Relaxed point defects in Ta12Al3C8 (P63/mcm)

Each is one defect in a periodic cell, named by the atoms that it adds and removes. Nearby atoms may have rearranged, and its site needn't be the most stable one. Unless it was free, the lattice is the bulk crystal's, which may come from another functional.

One Al vacancy (Al17C48Ta72), relaxed in r2SCAN:
137
Lattice="-8.0801 -4.665 0 8.0801 -4.665 0 0 0 24.1441" pbc="T T T"
C -0.002 -6.22 0.006
C 5.384 -6.217 0.008
C -5.386 -3.109 0.007
C -0.002 -3.11 0.006
C 5.384 -3.114 0.008
C 2.694 -1.556 0.007
Ta -0.932 -7.716 1.319
Ta -3.623 -6.277 1.32
Ta 1.764 -6.276 1.318
Ta -6.217 -4.665 1.318
Ta -0.83 -4.665 1.322
Ta 4.554 -4.665 1.33
Ta -3.623 -3.053 1.32
Ta 1.764 -3.054 1.318
Ta -0.932 -1.614 1.319
C 0.904 -7.758 2.591
C 3.591 -6.252 2.613
C -1.787 -6.235 2.601
C -4.502 -4.665 2.594
C 0.884 -4.665 2.6
C 6.283 -4.665 2.612
C -1.787 -3.095 2.601
C 3.591 -3.078 2.613
C 0.904 -1.572 2.591
Ta -5.391 -6.214 3.845
Ta 0.003 -6.224 3.849
Ta -8.075 -4.665 3.768
Ta -2.698 -4.665 3.782
Ta 2.695 -4.665 3.782
Ta -5.391 -3.116 3.845
Ta 0.003 -3.106 3.849
Ta -2.691 -7.773 3.855
Ta -2.691 -1.557 3.855
Al -0.79 -7.865 6.036
Al -3.637 -6.172 6.036
Al 1.836 -6.243 6.036
Al -0.947 -4.665 6.036
Al 4.452 -4.665 6.036
Al -3.637 -3.158 6.036
Al 1.836 -3.087 6.036
Al -0.79 -1.465 6.036
Ta -2.691 -7.773 8.217
Ta -5.391 -6.214 8.227
Ta 0.003 -6.224 8.223
Ta -5.391 -3.116 8.227
Ta 0.003 -3.106 8.223
Ta -2.691 -1.557 8.217
Ta -8.075 -4.665 8.304
Ta -2.698 -4.665 8.29
Ta 2.695 -4.665 8.29
C 0.904 -7.758 9.481
C 3.591 -6.252 9.459
C -1.787 -6.235 9.471
C -4.502 -4.665 9.478
C 0.884 -4.665 9.472
C 6.283 -4.665 9.46
C -1.787 -3.095 9.471
C 3.591 -3.078 9.459
C 0.904 -1.572 9.481
Ta 4.554 -4.665 10.742
Ta -0.932 -7.716 10.753
Ta -3.623 -6.277 10.752
Ta 1.764 -6.276 10.754
Ta -6.217 -4.665 10.754
Ta -0.83 -4.665 10.75
Ta -3.623 -3.053 10.752
Ta 1.764 -3.054 10.754
Ta -0.932 -1.614 10.753
C -0.002 -6.22 12.066
C 5.384 -6.217 12.064
C -5.386 -3.109 12.065
C -0.002 -3.11 12.066
C 5.384 -3.114 12.064
C 2.694 -1.556 12.065
Ta 0.93 -7.717 13.378
Ta -1.763 -6.279 13.376
Ta 3.624 -6.278 13.378
Ta -4.557 -4.665 13.38
Ta 0.829 -4.665 13.377
Ta 6.215 -4.665 13.378
Ta -1.763 -3.051 13.376
Ta 3.624 -3.052 13.378
Ta 0.93 -1.613 13.378
C -0.908 -7.76 14.657
C -3.601 -6.236 14.657
C 1.785 -6.235 14.658
C -6.269 -4.665 14.658
C -0.882 -4.665 14.657
C 4.506 -4.665 14.657
C -3.601 -3.095 14.657
C 1.785 -3.095 14.658
C -0.908 -1.57 14.657
Ta -2.695 -4.665 15.841
Ta 2.692 -4.665 15.842
Ta -0.001 0 15.842
Ta 2.692 -7.775 15.914
Ta -0.001 -6.22 15.913
Ta -0.001 -3.11 15.913
Ta 5.386 -3.11 15.914
Ta -2.695 -1.555 15.914
Ta 2.692 -1.556 15.914
Al 0.874 -7.812 18.108
Al -1.819 -6.181 18.108
Al 3.569 -6.182 18.108
Al -4.446 -4.665 18.108
Al 0.94 -4.665 18.108
Al 6.327 -4.665 18.108
Al -1.819 -3.149 18.108
Al 3.569 -3.148 18.108
Al 0.874 -1.518 18.108
Ta 2.692 -7.775 20.302
Ta -0.001 -6.22 20.303
Ta -0.001 -3.11 20.303
Ta 5.386 -3.11 20.302
Ta -2.695 -1.555 20.302
Ta 2.692 -1.556 20.302
Ta -2.695 -4.665 20.375
Ta 2.692 -4.665 20.374
Ta -0.001 0 20.374
C -0.908 -7.76 21.559
C -3.601 -6.236 21.559
C 1.785 -6.235 21.558
C -6.269 -4.665 21.558
C -0.882 -4.665 21.559
C 4.506 -4.665 21.559
C -3.601 -3.095 21.559
C 1.785 -3.095 21.558
C -0.908 -1.57 21.559
Ta 0.93 -7.717 22.838
Ta -1.763 -6.279 22.84
Ta 3.624 -6.278 22.838
Ta -4.557 -4.665 22.836
Ta 0.829 -4.665 22.839
Ta 6.215 -4.665 22.838
Ta -1.763 -3.051 22.84
Ta 3.624 -3.052 22.838
Ta 0.93 -1.613 22.838
